Relaxed structures: P21/c Sr2B2O5(001) on I-42d CuGaS2(110)

2 cells of Sr2B2O5(001) on 2 of CuGaS2(110), with [100] along [1-10]; the film is strained by −1.9% and −2.8% in the plane and +2.1% along its normal. The learned potential PET-MAD placed the film on the substrate, for up to three pairs of terminations. DFT then relaxed up to 6 Å on each side of the interface, with the rest of the substrate held and the rest of the film rigid, and the same atoms of each slab alone.

The interface (32 B, 24 Cu, 24 Ga, 80 O, 48 S and 32 Sr atoms), relaxed in r2SCAN+rVV10:
240
Lattice="4.3727 6.0972 0 -8.5019 6.0972 0 0 0 60.48" pbc="T T F"
S -3.189 2.337 7.753
S -5.254 8.434 7.753
S -7.486 5.406 8.078
S -1.048 5.406 8.078
Cu -1.369 3.237 8.607
Ga -5.573 6.471 8.598
Ga 0.864 6.471 8.598
Cu -3.434 9.334 8.607
Cu -6.149 8.968 9.775
Cu 0.289 8.968 9.775
S 0.088 2.283 9.986
S -4.242 5.25 9.953
S 2.195 5.25 9.953
Ga -2.126 6.092 9.95
Ga 4.312 6.092 9.95
S -1.976 8.38 9.986
S -3.174 2.287 11.819
Ga -1.013 3.061 11.829
S -7.455 5.346 11.837
S -1.018 5.346 11.837
Cu -5.294 6.093 11.815
Cu 1.143 6.093 11.815
S -5.239 8.384 11.819
Ga -3.078 9.158 11.829
Cu 0 0 13.705
S 0.029 2.285 13.707
Ga -4.251 3.049 13.705
Ga 2.186 3.049 13.705
S -4.22 5.337 13.704
S 2.218 5.337 13.704
Cu -2.065 6.097 13.705
S -2.035 8.382 13.707
S -3.187 2.288 15.583
Cu -1.032 3.049 15.581
S -1.003 5.334 15.58
Ga -5.283 6.097 15.581
Ga 1.154 6.097 15.581
S -5.252 8.385 15.583
Cu -3.097 9.146 15.581
S -3.067 11.431 15.58
Ga 0 0 17.457
S 0.031 2.288 17.455
Cu -4.251 3.049 17.457
Cu 2.186 3.049 17.457
S -4.221 5.334 17.459
S 2.216 5.334 17.459
Ga -2.065 6.097 17.457
S -2.033 8.385 17.455
Ga -1.032 3.049 19.333
S -7.438 5.337 19.335
S -1.001 5.337 19.335
Cu -5.283 6.097 19.333
Cu 1.154 6.097 19.333
S -5.254 8.382 19.331
S 1.183 8.382 19.331
Ga -3.097 9.146 19.333
Cu 0 0 21.209
S 0.029 2.285 21.21
Ga -4.251 3.049 21.209
Ga 2.186 3.049 21.209
S -4.22 5.337 21.207
S 2.218 5.337 21.207
Cu -2.065 6.097 21.209
S -2.035 8.382 21.21
S -3.187 2.288 23.086
Cu -1.032 3.049 23.084
S -1.003 5.334 23.083
Ga -5.283 6.097 23.084
Ga 1.154 6.097 23.084
S -5.252 8.385 23.086
Cu -3.097 9.146 23.084
S -3.067 11.431 23.083
S 0.041 2.276 24.935
S 2.237 5.319 24.947
Ga -2.069 6.107 24.942
S -2.04 8.392 24.931
S -4.216 5.331 24.96
Ga -8.489 6.091 24.972
Cu -6.303 9.13 24.995
Cu 0.118 9.142 24.975
Ga -1.066 3.038 26.769
S -0.916 5.315 26.764
Cu -5.244 6.094 26.843
Cu 1.226 6.095 26.828
Ga -3.153 9.17 26.765
S -7.404 5.346 26.859
S -5.292 8.374 26.925
S 1.162 8.372 26.876
Cu -2.288 6.135 28.265
S -2.035 8.329 28.568
Cu 0.015 0.034 28.667
S -0.048 2.309 28.659
Ga -4.338 3.166 28.66
Ga 2.037 3.198 28.697
S 2.245 5.389 28.723
S -4.261 5.368 28.774
O -5.909 8.652 30.442
O 0.56 8.663 30.415
O -7.816 5.813 30.649
Sr -3.47 9.336 30.862
Sr -1.397 3.293 31.137
O -1.367 5.77 31.124
Sr 0.969 6.173 31.176
Sr -5.443 6.151 31.288
B -0.214 8.93 31.545
B 1.861 2.868 31.591
O 0.939 3.814 31.731
B 4.197 5.958 31.687
O -1.226 9.782 31.67
B -2.479 6.053 31.804
O -1.098 0.822 31.892
O -3.205 7.186 31.879
O -3.098 4.98 32.593
O 0.263 8.169 32.647
O -4.137 10.959 32.625
O -6.25 8.185 32.689
O -1.478 3.541 33.622
B -2.633 4.23 33.718
B -0.199 7.354 33.73
B -6.619 7.336 33.778
O -5.812 6.265 33.86
B -4.517 10.431 33.88
O 0.603 6.309 33.995
Sr -1.521 1.185 34.322
O -3.81 9.364 34.329
Sr -1.451 10.06 34.281
O -1.248 7.675 34.503
O 0.886 1.532 34.632
Sr 0.763 3.992 34.559
O 3.029 4.908 34.635
Sr -3.573 6.952 34.587
O -3.425 4.295 34.813
Sr -0.326 6.909 36.728
O 2.247 7.606 36.669
Sr -4.577 9.958 36.728
O -2.004 10.655 36.669
O -0.437 4.482 36.945
O -4.688 7.53 36.945
O 1.612 3.362 36.981
O -2.639 6.411 36.981
Sr -2.782 3.934 37.116
Sr -7.033 6.982 37.116
B 0.43 3.664 37.562
B -3.821 6.713 37.562
B 2.51 6.765 37.706
B -1.741 9.814 37.706
O 3.637 6.049 37.883
O -0.614 9.097 37.883
O 1.419 6.647 38.634
O -2.832 9.696 38.634
O 0.172 2.938 38.759
O -4.079 5.987 38.759
O -2.044 3.543 39.509
O -6.295 6.591 39.509
B -0.919 2.823 39.687
B -5.17 5.871 39.687
B 1.163 5.923 39.833
B -3.088 8.972 39.833
Sr 0.123 8.701 40.274
Sr -4.128 11.75 40.274
O 2.03 5.104 40.444
O -0.015 6.227 40.42
O -2.221 8.152 40.444
O -4.266 9.276 40.42
O -0.661 1.979 40.724
Sr 1.919 2.679 40.664
O -4.912 5.028 40.724
Sr -2.332 5.727 40.664
O 0.656 8.305 42.694
O -3.595 11.354 42.694
Sr 0.836 5.666 42.756
Sr -3.415 8.714 42.756
O -1.451 4.754 42.946
O -5.702 7.802 42.946
O 1.125 3.335 43.021
O -3.126 6.383 43.021
Sr -1.189 2.375 43.14
Sr -5.44 5.424 43.14
B -2.476 5.34 43.585
B -6.727 8.389 43.585
B -0.217 8.295 43.736
B -4.468 11.343 43.736
O 3.016 6.109 43.922
O -1.235 9.158 43.922
O 0.001 7.212 44.655
O -4.25 10.26 44.655
O 1.188 1.817 44.791
O -3.063 4.866 44.791
O -1.827 2.919 45.524
O -6.078 5.967 45.524
B -2.845 3.782 45.709
B -7.096 6.831 45.709
B -0.585 6.735 45.86
B -4.835 9.783 45.86
Sr 2.38 6.65 46.308
Sr -1.871 9.698 46.308
O 0.063 5.687 46.417
O -4.188 8.735 46.417
O 2.646 4.273 46.506
O -1.605 7.321 46.506
Sr 0.355 3.36 46.689
Sr -3.896 6.409 46.689
O -3.716 3.771 46.752
O -7.967 6.82 46.752
O 1.812 7.048 48.716
O -2.439 10.096 48.716
Sr -0.703 6.381 48.768
Sr -4.954 9.43 48.768
O 1.242 2.804 48.968
O -3.009 5.852 48.968
O -0.807 3.952 49.055
O -5.058 7.001 49.055
Sr -3.146 3.38 49.166
Sr -7.397 6.429 49.166
B 0.079 3.101 49.596
B -4.172 6.149 49.596
B 2.099 6.244 49.78
B -2.152 9.293 49.78
O 3.251 5.549 49.932
O -1 8.597 49.932
O 1.028 6.165 50.735
O -3.223 9.213 50.735
O -0.15 2.322 50.759
O -4.401 5.371 50.759
O -2.354 2.888 51.599
O -6.606 5.937 51.599
B -1.197 2.193 51.758
B -5.448 5.241 51.758
B 0.802 5.335 51.917
B -3.449 8.384 51.917
O 1.688 4.392 52.239
O -2.563 7.441 52.239
Sr -0.267 8.103 52.234
Sr -4.518 11.152 52.234
Sr -2.625 5.127 52.581
O -0.308 5.668 52.599
Sr -6.876 8.175 52.581
O -4.559 8.716 52.599
O -0.827 1.391 52.775
O -5.077 4.44 52.775

The strained slab of P21/c Sr2B2O5(001) alone (32 B, 80 O and 32 Sr atoms), relaxed in r2SCAN+rVV10:
144
Lattice="4.3727 6.0972 0 -8.5019 6.0972 0 0 0 35.84" pbc="T T F"
O -3.197 2.549 6.855
O -7.449 5.598 6.854
O 1.545 3.736 7.043
O -2.706 6.785 7.043
Sr 1.307 6.098 7.056
Sr -2.944 9.147 7.056
Sr -0.747 2.909 7.396
O -0.863 5.29 7.377
Sr -4.998 5.958 7.395
O -5.114 8.338 7.377
B -2.035 5.832 7.718
B -6.286 8.88 7.718
B 0.294 8.736 7.872
B -3.957 11.784 7.872
O 3.514 6.56 8.032
O -0.737 9.609 8.032
O 1.508 2.302 8.899
O -2.743 5.351 8.899
O 0.513 7.706 8.872
O -3.738 10.755 8.872
O -1.433 3.452 9.699
O -5.684 6.5 9.699
B -2.471 4.312 9.852
B -6.722 7.361 9.852
B -0.146 7.236 10.035
B -4.396 10.284 10.035
Sr 2.81 7.154 10.464
Sr -1.441 10.203 10.464
O 3.019 4.756 10.586
O -1.232 7.804 10.586
O 0.513 6.227 10.655
O -3.738 9.275 10.655
Sr 0.753 3.878 10.864
O -3.327 4.317 10.914
Sr -3.498 6.927 10.864
O -7.578 7.366 10.914
Sr -0.307 6.892 12.938
O 2.267 7.589 12.878
Sr -4.558 9.941 12.938
O -1.984 10.638 12.878
O 1.631 3.345 13.191
O -0.418 4.465 13.154
O -2.62 6.394 13.191
O -4.669 7.513 13.154
Sr -2.763 3.917 13.325
Sr -7.014 6.965 13.325
B 0.449 3.647 13.771
B -3.801 6.696 13.771
B 2.529 6.748 13.916
B -1.722 9.797 13.916
O 3.657 6.032 14.092
O -0.594 9.081 14.092
O 1.439 6.63 14.844
O -2.812 9.679 14.844
O 0.191 2.921 14.969
O -4.06 5.97 14.969
O -2.024 3.526 15.719
O -6.275 6.575 15.719
B -0.899 2.806 15.897
B -5.15 5.854 15.897
B 1.182 5.907 16.042
B -3.069 8.955 16.042
Sr 0.142 8.684 16.484
Sr -4.109 11.733 16.484
O 0.004 6.21 16.63
O -4.247 9.259 16.63
O 2.05 5.087 16.654
O -2.201 8.135 16.654
O -0.642 1.962 16.933
O -4.893 5.011 16.933
Sr -2.312 5.71 16.874
Sr -6.563 8.759 16.874
O 0.675 8.288 18.904
O -3.576 11.337 18.904
Sr 0.856 5.649 18.966
Sr -3.395 8.697 18.966
O 1.144 3.318 19.23
O -1.431 4.737 19.156
O -3.107 6.366 19.23
O -5.682 7.786 19.156
Sr -1.17 2.358 19.349
Sr -5.421 5.407 19.349
B -2.456 5.323 19.794
B -6.707 8.372 19.794
B -0.197 8.278 19.945
B -4.449 11.326 19.945
O 3.036 6.093 20.132
O -1.215 9.141 20.132
O 0.021 7.195 20.865
O -4.23 10.243 20.865
O 1.207 1.8 21
O -3.044 4.849 21
O -1.808 2.902 21.733
O -6.059 5.95 21.733
B -2.826 3.765 21.919
B -7.077 6.814 21.919
B -0.565 6.718 22.07
B -4.816 9.766 22.07
Sr 2.4 6.633 22.517
Sr -1.851 9.682 22.517
O 0.083 5.67 22.626
O -4.168 8.718 22.626
O 2.665 4.256 22.715
O -1.586 7.305 22.715
Sr 0.374 3.344 22.899
Sr -3.877 6.392 22.899
O -3.697 3.755 22.962
O -7.948 6.803 22.962
O 1.831 7.031 24.925
O -2.42 10.08 24.925
Sr -0.684 6.364 24.978
Sr -4.935 9.413 24.978
O 1.261 2.787 25.177
O -2.99 5.836 25.177
O -0.788 3.936 25.264
O -5.039 6.984 25.264
Sr -3.127 3.363 25.376
Sr -7.378 6.412 25.376
B 0.099 3.084 25.806
B -4.152 6.133 25.806
B 2.118 6.227 25.99
B -2.133 9.276 25.99
O 3.271 5.532 26.142
O -0.98 8.581 26.142
O 1.048 6.148 26.945
O -3.203 9.196 26.945
O -0.131 2.306 26.968
O -4.382 5.354 26.968
O -2.335 2.872 27.808
O -6.586 5.92 27.808
B -1.177 2.176 27.967
B -5.428 5.225 27.967
B 0.822 5.319 28.126
B -3.429 8.367 28.126
O 1.708 4.376 28.449
O -2.543 7.424 28.449
Sr -0.248 8.086 28.444
Sr -4.499 11.135 28.444
Sr -2.605 5.11 28.79
O -0.288 5.651 28.808
Sr -6.856 8.159 28.79
O -4.539 8.7 28.808
O -0.807 1.375 28.984
O -5.058 4.423 28.984
